Relaxed structures from a DFT study of interstitial N in AlN (P63mc)

They can include metastable forms and reference structures, such as a clean host or a free molecule. Learned potentials proposed many of the starting structures, and made any amorphous part.

A periodic cell (Al150N151, charge +1, net moment 2 μB), relaxed in DD-r2SCAN (23.6% exact exchange):
301
Lattice="15.468 0 0 -7.734 13.3956 0 0 0 14.8518" pbc="T T T"
Al 3.092 7.137 0.001
Al -4.642 9.827 -0.001
Al -1.548 9.824 -0.001
Al 7.732 9.824 -0.001
N 3.093 12.99 1.482
N -0.006 1.778 1.89
N 3.092 1.782 1.89
N 6.19 1.778 1.89
N 9.245 1.856 1.871
N 12.407 1.857 1.871
N -1.533 4.48 1.883
N 1.547 4.454 1.889
N 4.637 4.454 1.889
N 7.717 4.48 1.883
N 10.826 4.479 1.887
N -3.093 7.148 1.889
N -0.007 7.117 1.886
N 3.092 7.124 1.894
N 6.191 7.117 1.886
N 9.278 7.148 1.889
N 1.51 9.743 1.893
N 4.675 9.743 1.893
N -4.642 9.826 1.891
N -1.548 9.821 1.896
N 7.733 9.821 1.896
N -6.185 12.505 1.888
N -3.099 12.505 1.888
N 0.009 12.487 1.904
N 6.175 12.487 1.904
N 3.092 11.979 2.231
Al 1.547 0.894 2.475
Al 4.637 0.894 2.475
Al 7.736 0.897 2.479
Al 13.917 0.897 2.479
Al 10.826 1.182 2.5
Al 0.001 3.569 2.471
Al 3.092 3.565 2.475
Al 6.183 3.569 2.471
Al 9.256 3.629 2.472
Al 12.397 3.629 2.472
Al 1.544 6.235 2.475
Al 4.641 6.235 2.475
Al -1.551 6.251 2.476
Al 7.735 6.251 2.476
Al 10.826 6.265 2.473
Al -3.101 8.931 2.477
Al -0.035 8.872 2.482
Al 3.092 8.895 2.486
Al 6.22 8.872 2.482
Al 9.285 8.931 2.477
Al -4.642 11.61 2.475
Al -1.577 11.608 2.478
Al 7.761 11.608 2.478
Al 1.338 11.42 2.61
Al 4.846 11.42 2.61
N 10.826 0.881 4.334
N 1.545 0.889 4.365
N 4.64 0.889 4.365
N 7.736 0.884 4.37
N 13.916 0.885 4.37
N -0.004 3.568 4.362
N 3.092 3.567 4.366
N 6.188 3.568 4.362
N 9.281 3.569 4.362
N 12.371 3.569 4.362
N -1.552 6.246 4.366
N 1.543 6.244 4.367
N 4.641 6.244 4.367
N 7.737 6.246 4.366
N 10.826 6.252 4.363
N -3.096 8.929 4.367
N -0.007 8.916 4.374
N 3.092 8.924 4.38
N 6.192 8.916 4.374
N 9.281 8.929 4.367
N -4.642 11.608 4.365
N -1.552 11.606 4.368
N 1.506 11.574 4.442
N 4.679 11.574 4.442
N 7.737 11.606 4.368
Al 0.002 1.785 4.95
Al 6.182 1.785 4.95
Al 10.826 4.47 4.949
Al 3.092 12.479 4.948
Al 3.092 1.783 4.952
Al 9.27 1.786 4.961
Al 12.382 1.786 4.961
Al -1.546 4.463 4.953
Al 1.546 4.458 4.951
Al 4.639 4.458 4.951
Al 7.73 4.463 4.953
Al -3.096 7.144 4.953
Al -0.005 7.129 4.959
Al 3.092 7.127 4.956
Al 6.19 7.129 4.959
Al 9.28 7.144 4.953
Al -4.642 9.822 4.954
Al -1.553 9.818 4.958
Al 1.538 9.78 5.003
Al 4.647 9.78 5.003
Al 7.737 9.818 4.958
Al -6.183 12.502 4.955
Al -3.101 12.502 4.955
Al -0.028 12.505 4.991
Al 6.212 12.505 4.991
N -0.001 1.785 6.838
N 3.092 1.783 6.841
N 6.185 1.785 6.838
N 9.283 1.782 6.843
N 12.369 1.782 6.843
N -1.547 4.463 6.839
N 1.545 4.461 6.841
N 4.639 4.461 6.841
N 7.732 4.463 6.839
N 10.826 4.466 6.835
N -3.095 7.144 6.841
N -0.002 7.139 6.846
N 3.092 7.136 6.845
N 6.186 7.139 6.846
N 9.279 7.144 6.841
N -4.642 9.823 6.843
N -1.548 9.822 6.846
N 7.733 9.822 6.846
N -6.188 12.501 6.843
N -3.096 12.501 6.843
N 3.092 12.5 6.839
N 1.545 9.809 6.876
N 4.639 9.809 6.876
N -0.008 12.502 6.867
N 6.193 12.502 6.867
Al 1.547 0.892 7.428
Al 4.638 0.892 7.428
Al 7.726 0.896 7.431
Al 10.826 0.888 7.435
Al 13.926 0.896 7.431
Al 0 3.57 7.426
Al 3.092 3.569 7.426
Al 6.184 3.57 7.426
Al 9.28 3.577 7.42
Al 12.372 3.577 7.42
Al -1.55 6.249 7.428
Al 1.545 6.244 7.43
Al 4.64 6.244 7.43
Al 7.735 6.249 7.428
Al 10.826 6.253 7.425
Al -3.097 8.929 7.429
Al -0.011 8.92 7.441
Al 3.092 8.913 7.45
Al 6.195 8.92 7.441
Al 9.282 8.929 7.429
Al -4.642 11.608 7.431
Al -1.557 11.605 7.438
Al 1.544 11.605 7.436
Al 4.64 11.605 7.436
Al 7.741 11.605 7.438
N 1.546 0.892 9.318
N 4.639 0.892 9.318
N 7.727 0.896 9.313
N 10.826 0.894 9.329
N 13.926 0.896 9.313
N -0.001 3.572 9.315
N 3.092 3.571 9.317
N 6.185 3.572 9.315
N 9.279 3.581 9.305
N 12.374 3.581 9.305
N 1.545 6.249 9.32
N 4.639 6.249 9.32
N -1.549 6.253 9.316
N 7.733 6.253 9.316
N 10.826 6.256 9.314
N -3.096 8.932 9.319
N -0.007 8.928 9.325
N 3.092 8.923 9.33
N 6.191 8.928 9.325
N 9.28 8.932 9.319
N -4.642 11.61 9.32
N -1.553 11.607 9.323
N 1.549 11.611 9.332
N 4.636 11.611 9.332
N 7.737 11.607 9.323
Al 0.003 1.789 9.902
Al 3.092 1.786 9.902
Al 6.181 1.789 9.902
Al 9.266 1.799 9.881
Al 12.386 1.799 9.881
Al -1.545 4.469 9.896
Al 1.546 4.463 9.902
Al 4.638 4.463 9.902
Al 7.73 4.469 9.896
Al 10.826 4.472 9.893
Al -3.095 7.146 9.9
Al -0.002 7.141 9.904
Al 3.092 7.136 9.909
Al 6.186 7.141 9.904
Al 9.28 7.146 9.9
Al -4.642 9.824 9.904
Al -1.552 9.823 9.908
Al 1.543 9.815 9.899
Al 4.641 9.815 9.899
Al 7.737 9.823 9.908
Al -6.186 12.504 9.906
Al -3.098 12.504 9.906
Al -0.009 12.507 9.894
Al 3.092 12.503 9.914
Al 6.194 12.507 9.894
N 0.002 1.789 11.793
N 3.092 1.787 11.792
N 6.183 1.789 11.793
N 9.256 1.811 11.76
N 12.396 1.811 11.76
N -1.541 4.474 11.785
N 1.547 4.465 11.792
N 4.638 4.465 11.792
N 7.726 4.474 11.785
N 10.826 4.474 11.783
N -3.094 7.15 11.79
N 0.001 7.144 11.793
N 3.092 7.142 11.799
N 6.184 7.144 11.793
N 9.279 7.15 11.79
N -4.642 9.826 11.794
N -1.548 9.827 11.797
N 1.544 9.816 11.788
N 4.64 9.816 11.788
N 7.733 9.827 11.797
N -6.187 12.505 11.797
N -3.096 12.505 11.797
N -0.01 12.509 11.784
N 3.092 12.516 11.835
N 6.195 12.509 11.784
Al 10.826 0.966 12.287
Al 1.515 11.594 12.34
Al 4.67 11.594 12.34
Al 1.547 0.896 12.377
Al 4.637 0.896 12.377
Al 7.729 0.9 12.367
Al 13.923 0.9 12.367
Al 0 3.575 12.373
Al 3.092 3.572 12.375
Al 6.184 3.575 12.373
Al 9.273 3.593 12.362
Al 12.379 3.593 12.362
Al 1.545 6.249 12.377
Al 4.639 6.249 12.377
Al -1.548 6.257 12.372
Al 7.732 6.257 12.372
Al 10.826 6.26 12.371
Al -3.096 8.933 12.377
Al -0.006 8.926 12.375
Al 3.092 8.926 12.376
Al 6.19 8.926 12.375
Al 9.281 8.933 12.377
Al -4.642 11.611 12.377
Al -1.553 11.612 12.378
Al 7.738 11.612 12.378
N 10.826 1.003 14.147
N 1.541 11.606 14.24
N 4.644 11.606 14.24
N 1.544 0.895 14.268
N 4.641 0.895 14.268
N 7.741 0.894 14.267
N 13.912 0.894 14.267
N -0.002 3.572 14.266
N 3.092 3.57 14.266
N 6.187 3.572 14.266
N 9.274 3.602 14.253
N 12.379 3.602 14.253
N 1.546 6.249 14.269
N 4.639 6.249 14.269
N -1.548 6.261 14.261
N 7.732 6.261 14.261
N 10.826 6.265 14.263
N -3.094 8.937 14.269
N -0.002 8.932 14.266
N 3.092 8.931 14.274
N 6.186 8.932 14.266
N 9.279 8.937 14.269
N -4.642 11.612 14.268
N -1.542 11.614 14.274
N 7.726 11.614 14.274
Al 3.092 12.584 14.469
Al -0.002 1.788 14.849
Al 6.186 1.788 14.849
Al 9.273 1.824 14.817
Al 12.379 1.824 14.817
Al -1.541 4.48 14.843
Al 1.547 4.462 14.85
Al 4.638 4.462 14.85
Al 7.725 4.48 14.843
Al 10.826 4.483 14.839
Al 0 7.142 14.846
Al 6.185 7.142 14.846
Al -3.093 7.151 14.848
Al 9.278 7.151 14.848
Al 1.544 9.817 14.848
Al 4.64 9.817 14.848
Al -6.188 12.506 14.847
Al -3.096 12.506 14.847
Al 0.006 12.504 14.85
Al 6.178 12.504 14.85
Al 3.092 1.786 14.85

A periodic cell (Al150N151, net moment 1 μB), relaxed in DD-r2SCAN (23.6% exact exchange):
301
Lattice="15.468 0 0 -7.734 13.3956 0 0 0 14.8518" pbc="T T T"
Al 0 1.786 0
Al 9.28 1.786 0
Al 12.374 1.788 0.001
Al -1.547 4.464 0.002
Al 10.827 4.464 0.002
Al -3.094 7.143 0.003
Al 0.001 7.141 0.001
Al 9.279 7.141 0.001
Al -4.641 9.821 0.003
Al -1.548 9.821 0.003
Al 3.093 12.506 0.002
Al 6.187 12.506 0.002
N 4.64 4.374 1.768
N 3.084 7.158 1.847
N 6.195 7.158 1.847
N 0.001 1.788 1.891
N 3.089 1.764 1.878
N 6.191 1.764 1.878
N 9.279 1.788 1.891
N 12.374 1.789 1.892
N -1.545 4.464 1.893
N 1.556 4.468 1.888
N 7.723 4.468 1.888
N 10.825 4.464 1.893
N -3.094 7.142 1.894
N 0.008 7.14 1.896
N 9.272 7.14 1.896
N -4.642 9.818 1.893
N -1.547 9.818 1.893
N 1.545 9.825 1.885
N 4.64 9.825 1.888
N 7.734 9.825 1.885
N -6.188 12.496 1.886
N -3.094 12.491 1.889
N -0.001 12.496 1.886
N 3.093 12.506 1.893
N 6.186 12.506 1.893
Al 4.64 6.194 2.175
Al 1.543 0.884 2.47
Al 4.64 0.882 2.467
Al 7.737 0.884 2.47
Al 10.827 0.897 2.476
Al 13.92 0.897 2.476
Al 3.097 3.549 2.455
Al 6.183 3.549 2.455
Al 0.005 3.575 2.475
Al 9.274 3.575 2.475
Al 12.374 3.574 2.476
Al -1.545 6.25 2.474
Al 1.564 6.255 2.48
Al 7.715 6.255 2.48
Al 10.824 6.25 2.474
Al -3.094 8.927 2.476
Al 0.003 8.929 2.475
Al 3.092 8.935 2.469
Al 6.188 8.935 2.469
Al 9.277 8.929 2.475
Al -4.643 11.604 2.474
Al -1.546 11.604 2.474
Al 1.547 11.611 2.471
Al 4.64 11.612 2.477
Al 7.733 11.611 2.471
N 4.64 5.751 3.949
N 1.531 0.874 4.36
N 4.64 0.875 4.365
N 7.748 0.874 4.36
N 10.829 0.902 4.366
N 13.919 0.902 4.366
N 3.054 3.495 4.356
N 6.226 3.495 4.356
N 0.003 3.581 4.367
N 9.277 3.581 4.367
N 12.374 3.577 4.367
N -1.548 6.251 4.365
N 1.567 6.269 4.382
N 7.713 6.269 4.382
N 10.827 6.251 4.365
N -3.094 8.927 4.368
N -0.001 8.933 4.371
N 9.281 8.933 4.371
N 3.061 8.995 4.359
N 6.218 8.995 4.359
N -4.643 11.603 4.366
N -1.546 11.603 4.366
N 1.543 11.63 4.361
N 4.64 11.621 4.369
N 7.737 11.63 4.361
Al 0 1.79 4.948
Al 9.28 1.79 4.948
Al 3.072 1.735 4.953
Al 6.207 1.735 4.953
Al 12.374 1.792 4.951
Al 4.64 4.238 4.969
Al -1.547 4.466 4.951
Al 1.557 4.463 4.956
Al 7.722 4.463 4.956
Al 10.826 4.466 4.951
N 4.64 6.582 5.026
Al -3.094 7.143 4.951
Al -0.013 7.144 4.955
Al 9.292 7.144 4.955
Al -4.638 9.82 4.953
Al -1.551 9.82 4.953
Al 4.64 9.835 4.958
Al 1.524 9.866 4.956
Al 7.756 9.866 4.956
Al -6.188 12.5 4.952
Al -3.094 12.488 4.951
Al -0.001 12.5 4.952
Al 3.092 12.513 4.95
Al 6.187 12.513 4.95
Al 2.958 7.3 5.089
Al 6.321 7.3 5.089
N 0 1.789 6.84
N 3.088 1.771 6.844
N 6.192 1.771 6.844
N 9.279 1.789 6.84
N 12.374 1.791 6.842
N 4.64 4.401 6.834
N -1.548 4.467 6.842
N 1.549 4.472 6.849
N 7.731 4.472 6.849
N 10.828 4.467 6.842
N -3.094 7.145 6.841
N -0.017 7.147 6.846
N 9.296 7.147 6.846
N -4.639 9.824 6.844
N -1.55 9.824 6.844
N 1.535 9.848 6.849
N 7.745 9.848 6.849
N -6.184 12.505 6.843
N -3.094 12.496 6.841
N -0.004 12.505 6.843
N 3.091 12.511 6.843
N 6.189 12.511 6.843
N 3.003 7.214 6.948
N 6.276 7.214 6.948
N 4.64 9.832 6.854
Al 4.64 6.266 7.238
Al 1.542 0.89 7.43
Al 4.64 0.885 7.426
Al 7.738 0.89 7.43
Al 10.827 0.9 7.427
Al 13.92 0.9 7.427
Al -0.002 3.573 7.425
Al 3.085 3.558 7.437
Al 6.194 3.558 7.437
Al 9.281 3.573 7.425
Al 12.374 3.575 7.428
Al -1.555 6.252 7.431
Al 10.834 6.252 7.431
Al -3.094 8.93 7.429
Al -0.003 8.935 7.431
Al 9.282 8.935 7.431
Al -4.641 11.608 7.428
Al -1.548 11.608 7.428
Al 1.542 11.625 7.434
Al 4.64 11.623 7.428
Al 7.738 11.625 7.434
Al 1.514 6.253 7.468
Al 7.765 6.253 7.468
Al 3.079 8.979 7.481
Al 6.201 8.979 7.481
N 4.64 6.251 9.245
N 1.543 0.893 9.318
N 4.64 0.889 9.314
N 7.736 0.893 9.318
N 10.828 0.898 9.317
N 13.92 0.898 9.317
N -0.005 3.571 9.315
N 3.088 3.568 9.321
N 6.192 3.568 9.321
N 9.285 3.571 9.315
N 12.374 3.575 9.319
N 1.529 6.247 9.345
N 7.75 6.247 9.345
N -1.551 6.253 9.321
N 10.83 6.253 9.321
N -3.094 8.93 9.32
N -0.001 8.933 9.322
N 9.281 8.933 9.322
N -4.642 11.609 9.319
N -1.547 11.609 9.319
N 1.545 11.618 9.323
N 4.64 11.623 9.32
N 7.735 11.618 9.323
N 3.092 8.958 9.355
N 6.187 8.958 9.355
Al -0.002 1.788 9.902
Al 3.094 1.781 9.897
Al 6.186 1.781 9.897
Al 9.281 1.788 9.902
Al 12.374 1.79 9.903
Al -1.548 4.467 9.904
Al 1.54 4.461 9.903
Al 4.64 4.484 9.869
Al 7.74 4.461 9.903
Al 10.828 4.467 9.904
Al -3.094 7.145 9.907
Al -0.008 7.148 9.913
Al 3.106 7.141 9.864
Al 6.174 7.141 9.864
Al 9.288 7.148 9.913
Al -4.64 9.824 9.904
Al -1.549 9.824 9.904
Al 1.538 9.834 9.916
Al 4.64 9.844 9.923
Al 7.742 9.834 9.916
Al -6.186 12.505 9.905
Al -3.094 12.5 9.902
Al -0.003 12.505 9.905
Al 3.092 12.51 9.905
Al 6.187 12.51 9.905
N -0.002 1.787 11.793
N 3.093 1.776 11.783
N 6.187 1.776 11.783
N 9.281 1.787 11.793
N 12.374 1.788 11.794
N -1.548 4.466 11.795
N 1.539 4.461 11.787
N 4.64 4.467 11.777
N 7.74 4.461 11.787
N 10.828 4.466 11.795
N -3.094 7.144 11.798
N -0.007 7.148 11.798
N 3.097 7.144 11.777
N 6.183 7.144 11.777
N 9.286 7.148 11.798
N -4.639 9.823 11.795
N -1.549 9.823 11.795
N 1.538 9.829 11.801
N 4.64 9.836 11.803
N 7.741 9.829 11.801
N -6.187 12.502 11.794
N -3.094 12.498 11.791
N -0.002 12.502 11.794
N 3.093 12.507 11.796
N 6.187 12.507 11.796
Al 3.086 3.565 12.346
Al 6.193 3.565 12.346
Al 1.545 0.892 12.374
Al 4.64 0.889 12.37
Al 7.735 0.892 12.374
Al 10.827 0.896 12.379
Al 13.92 0.896 12.379
Al -0.003 3.572 12.379
Al 9.282 3.572 12.379
Al 12.374 3.574 12.379
Al -1.549 6.251 12.382
Al 1.545 6.25 12.356
Al 4.64 6.252 12.361
Al 7.734 6.25 12.356
Al 10.828 6.251 12.382
Al -3.094 8.93 12.38
Al -0.004 8.931 12.383
Al 3.092 8.934 12.359
Al 6.188 8.934 12.359
Al 9.284 8.931 12.383
Al -4.641 11.608 12.377
Al -1.548 11.608 12.377
Al 1.546 11.613 12.38
Al 4.64 11.617 12.384
Al 7.734 11.613 12.38
N 3.075 3.553 14.228
N 6.205 3.553 14.228
N 1.54 6.247 14.249
N 7.739 6.247 14.249
N 1.541 0.887 14.263
N 4.64 0.886 14.26
N 7.738 0.887 14.263
N 10.828 0.895 14.269
N 13.92 0.895 14.269
N -0.002 3.572 14.269
N 9.282 3.572 14.269
N 12.374 3.573 14.27
N 4.64 6.244 14.272
N -1.548 6.25 14.273
N 10.827 6.25 14.273
N -3.094 8.929 14.271
N -0.001 8.928 14.272
N 3.092 8.939 14.251
N 6.188 8.939 14.251
N 9.281 8.928 14.272
N -4.641 11.606 14.267
N -1.547 11.606 14.267
N 1.548 11.612 14.269
N 4.64 11.615 14.273
N 7.732 11.612 14.269
Al 3.09 1.776 14.84
Al 6.19 1.776 14.84
Al 4.64 4.413 14.767
Al 1.549 4.463 14.841
Al 7.73 4.463 14.841
Al 3.073 7.157 14.809
Al 6.206 7.157 14.809
Al 1.545 9.826 14.847
Al 4.64 9.826 14.844
Al 7.734 9.826 14.847
Al -6.188 12.5 14.85
Al -3.094 12.498 14.85
Al -0.001 12.5 14.85

A periodic cell (Al150N151, charge -1), relaxed in DD-r2SCAN (23.6% exact exchange):
301
Lattice="15.468 0 0 -7.734 13.3956 0 0 0 14.8518" pbc="T T T"
Al 0.001 1.787 0.003
Al 9.282 1.785 0.002
Al 12.376 1.785 0.003
Al -1.545 4.464 0.005
Al 10.828 4.464 0.002
Al -3.095 7.145 0.001
Al -4.644 9.823 0.001
Al -1.55 9.825 0.004
Al -6.189 12.503 0.001
Al -3.095 12.505 0.001
Al -0.001 12.503 0.001
Al 3.095 12.501 0.005
Al 6.187 12.501 0.003
N 4.65 4.41 1.786
N 6.24 7.163 1.786
N 0.001 1.789 1.893
N 3.093 1.785 1.886
N 6.192 1.778 1.881
N 9.284 1.783 1.892
N 12.377 1.784 1.893
N -1.543 4.465 1.894
N 1.554 4.472 1.885
N 7.732 4.466 1.886
N 10.831 4.464 1.892
N -3.092 7.147 1.889
N 0 7.148 1.886
N 3.106 7.137 1.881
N 9.29 7.143 1.881
N -4.643 9.825 1.89
N -1.552 9.826 1.894
N 1.543 9.821 1.886
N 4.638 9.814 1.885
N 7.734 9.824 1.886
N -6.19 12.504 1.891
N -3.096 12.503 1.89
N -0.002 12.5 1.889
N 3.096 12.499 1.894
N 6.185 12.5 1.893
Al 4.697 6.218 2.284
Al 1.55 0.896 2.475
Al 4.643 0.898 2.474
Al 7.734 0.892 2.476
Al 10.83 0.891 2.478
Al 13.924 0.891 2.478
Al 0.011 3.578 2.48
Al 3.113 3.582 2.46
Al 6.183 3.568 2.489
Al 9.278 3.573 2.477
Al 12.377 3.571 2.478
Al -1.547 6.253 2.472
Al 1.552 6.258 2.48
Al 7.735 6.256 2.489
Al 10.828 6.251 2.476
Al -3.098 8.931 2.477
Al -0.004 8.932 2.477
Al 3.09 8.922 2.48
Al 6.188 8.908 2.46
Al 9.278 8.925 2.474
Al -4.643 11.611 2.475
Al -1.55 11.613 2.477
Al 1.545 11.609 2.472
Al 4.641 11.597 2.48
Al 7.733 11.605 2.475
N 5.127 5.97 4.01
N 1.55 0.897 4.365
N 4.639 0.889 4.366
N 7.746 0.877 4.364
N 10.836 0.888 4.368
N 13.926 0.89 4.368
N 6.228 3.496 4.378
N 0.013 3.581 4.372
N 3.107 3.593 4.352
N 9.298 3.562 4.365
N 12.383 3.567 4.368
N -1.572 6.249 4.361
N 10.848 6.248 4.364
N 1.469 6.278 4.365
N 7.82 6.253 4.378
N -3.102 8.934 4.369
N -0.022 8.943 4.373
N 6.175 8.908 4.352
N 9.283 8.933 4.366
N 3.032 8.984 4.365
N -4.645 11.612 4.365
N -1.554 11.615 4.369
N 1.536 11.632 4.361
N 4.639 11.594 4.372
N 7.732 11.604 4.365
Al 0.006 1.792 4.949
Al 3.1 1.803 4.945
Al 9.285 1.781 4.949
Al 7.74 4.462 4.943
Al 10.833 4.464 4.949
Al 7.722 9.809 4.945
Al -6.191 12.505 4.948
Al 6.185 12.494 4.949
Al 6.202 1.758 4.963
Al 12.379 1.783 4.951
Al -1.542 4.465 4.951
Al 1.568 4.494 4.958
Al 4.676 4.458 4.974
Al -3.1 7.147 4.954
Al 6.211 7.117 4.973
Al 9.312 7.145 4.963
Al -0.061 7.153 4.959
Al -4.648 9.829 4.952
Al -1.564 9.833 4.957
Al 4.626 9.79 4.958
Al 1.508 9.871 4.959
Al -3.102 12.506 4.952
Al -0.006 12.507 4.954
Al 3.095 12.498 4.951
Al 2.839 7.291 5.111
N 4.345 6.421 5.187
N -0.001 1.787 6.841
N 3.087 1.78 6.838
N 9.287 1.778 6.842
N 12.378 1.784 6.843
N -1.547 4.466 6.844
N 7.75 4.456 6.845
N 10.837 4.463 6.842
N -3.099 7.149 6.846
N -4.644 9.828 6.843
N -1.559 9.83 6.848
N 7.735 9.832 6.838
N -6.19 12.504 6.84
N -3.1 12.502 6.843
N -0.007 12.504 6.846
N 3.092 12.501 6.844
N 6.186 12.503 6.841
N 6.2 1.758 6.854
N 4.667 4.376 6.882
N 1.548 4.477 6.853
N 9.311 7.147 6.854
N -0.044 7.152 6.851
N 6.277 7.165 6.882
N 4.631 9.816 6.853
N 1.518 9.858 6.851
N 2.932 7.237 6.998
Al 4.606 6.271 7.176
Al 1.546 0.893 7.422
Al 4.639 0.896 7.424
Al 7.74 0.888 7.433
Al 10.832 0.891 7.427
Al 13.923 0.891 7.425
Al 0.003 3.573 7.424
Al 3.101 3.568 7.433
Al 6.207 3.551 7.437
Al 9.289 3.567 7.421
Al 12.378 3.569 7.427
Al 7.762 6.244 7.437
Al 10.835 6.248 7.433
Al -1.567 6.251 7.437
Al -3.102 8.933 7.429
Al -0.012 8.937 7.435
Al 6.194 8.925 7.433
Al 9.277 8.93 7.424
Al -4.645 11.612 7.425
Al -1.553 11.615 7.43
Al 1.537 11.627 7.437
Al 4.641 11.606 7.424
Al 7.733 11.609 7.422
Al 1.483 6.252 7.489
Al 3.061 8.984 7.489
N 4.63 6.257 9.239
N 1.544 0.891 9.315
N 4.638 0.891 9.316
N 7.74 0.89 9.323
N 10.831 0.892 9.319
N 13.922 0.892 9.317
N -0.007 3.567 9.317
N 3.081 3.567 9.324
N 6.203 3.562 9.327
N 9.293 3.565 9.314
N 12.377 3.569 9.319
N 7.751 6.242 9.327
N 10.833 6.247 9.323
N -1.557 6.25 9.328
N -3.098 8.931 9.322
N -0.007 8.934 9.328
N 6.186 8.943 9.324
N 9.281 8.933 9.316
N -4.643 11.611 9.318
N -1.55 11.612 9.322
N 1.542 11.619 9.328
N 4.641 11.617 9.317
N 7.734 11.612 9.315
N 1.509 6.24 9.363
N 3.084 8.968 9.363
Al 4.643 4.488 9.844
Al 3.099 7.141 9.845
Al 6.168 7.131 9.844
Al 0 1.785 9.9
Al 3.093 1.785 9.897
Al 6.188 1.783 9.898
Al 9.285 1.785 9.903
Al 12.376 1.785 9.903
Al -1.547 4.463 9.905
Al 1.539 4.457 9.91
Al 7.744 4.459 9.893
Al 10.831 4.462 9.903
Al -3.099 7.145 9.909
Al -0.017 7.149 9.923
Al 9.284 7.145 9.898
Al -4.645 9.825 9.902
Al -1.553 9.827 9.906
Al 1.534 9.835 9.923
Al 4.643 9.833 9.91
Al 7.734 9.824 9.897
Al -6.189 12.504 9.9
Al -3.098 12.505 9.902
Al -0.004 12.506 9.909
Al 3.095 12.504 9.905
Al 6.188 12.503 9.9
N -0.001 1.785 11.793
N 3.092 1.778 11.785
N 6.188 1.776 11.785
N 9.284 1.784 11.794
N 12.376 1.785 11.795
N -1.547 4.464 11.797
N 1.539 4.461 11.795
N 4.641 4.465 11.761
N 7.746 4.458 11.778
N 10.831 4.463 11.794
N -3.094 7.146 11.798
N 3.092 7.145 11.765
N 6.187 7.143 11.761
N 9.29 7.149 11.785
N -0.011 7.15 11.807
N -4.641 9.826 11.793
N -1.552 9.826 11.796
N 1.536 9.829 11.807
N 4.64 9.832 11.795
N 7.74 9.828 11.785
N -6.188 12.503 11.792
N -3.096 12.501 11.793
N -0.002 12.502 11.798
N 3.094 12.503 11.797
N 6.187 12.503 11.793
Al 3.095 3.571 12.348
Al 6.192 3.571 12.341
Al 7.737 6.248 12.341
Al 4.638 6.252 12.34
Al 6.189 8.93 12.348
Al 1.547 0.893 12.376
Al 4.64 0.893 12.373
Al 7.734 0.894 12.377
Al 10.829 0.893 12.38
Al 13.923 0.892 12.379
Al -0.001 3.571 12.381
Al 9.283 3.571 12.378
Al 12.375 3.571 12.38
Al -1.55 6.25 12.384
Al 1.55 6.254 12.358
Al 10.827 6.25 12.377
Al -3.097 8.932 12.38
Al -0.007 8.934 12.386
Al 3.093 8.926 12.358
Al 9.28 8.93 12.373
Al -4.642 11.61 12.377
Al -1.55 11.611 12.38
Al 1.546 11.613 12.384
Al 4.641 11.61 12.381
Al 7.734 11.609 12.376
N 3.084 3.563 14.233
N 6.203 3.561 14.226
N 4.644 6.249 14.242
N 7.751 6.242 14.226
N 6.19 8.943 14.233
N 1.545 0.892 14.267
N 4.641 0.893 14.263
N 7.738 0.89 14.266
N 10.83 0.892 14.271
N 13.922 0.892 14.27
N -0.001 3.571 14.27
N 9.285 3.569 14.268
N 12.377 3.57 14.271
N -1.548 6.249 14.273
N 10.832 6.249 14.266
N 1.547 6.253 14.255
N -3.095 8.932 14.269
N -0.005 8.933 14.273
N 3.092 8.93 14.255
N 9.281 8.93 14.263
N -4.642 11.61 14.268
N -1.549 11.61 14.269
N 1.547 11.611 14.273
N 4.64 11.61 14.27
N 7.734 11.611 14.267
Al 3.094 1.788 14.846
Al 6.19 1.789 14.845
Al 4.647 4.438 14.784
Al 1.553 4.467 14.842
Al 7.732 4.466 14.843
Al 0.002 7.144 14.849
Al 3.094 7.144 14.831
Al 9.28 7.14 14.845
Al 6.214 7.152 14.784
Al 1.548 9.822 14.849
Al 4.642 9.817 14.842
Al 7.732 9.822 14.846
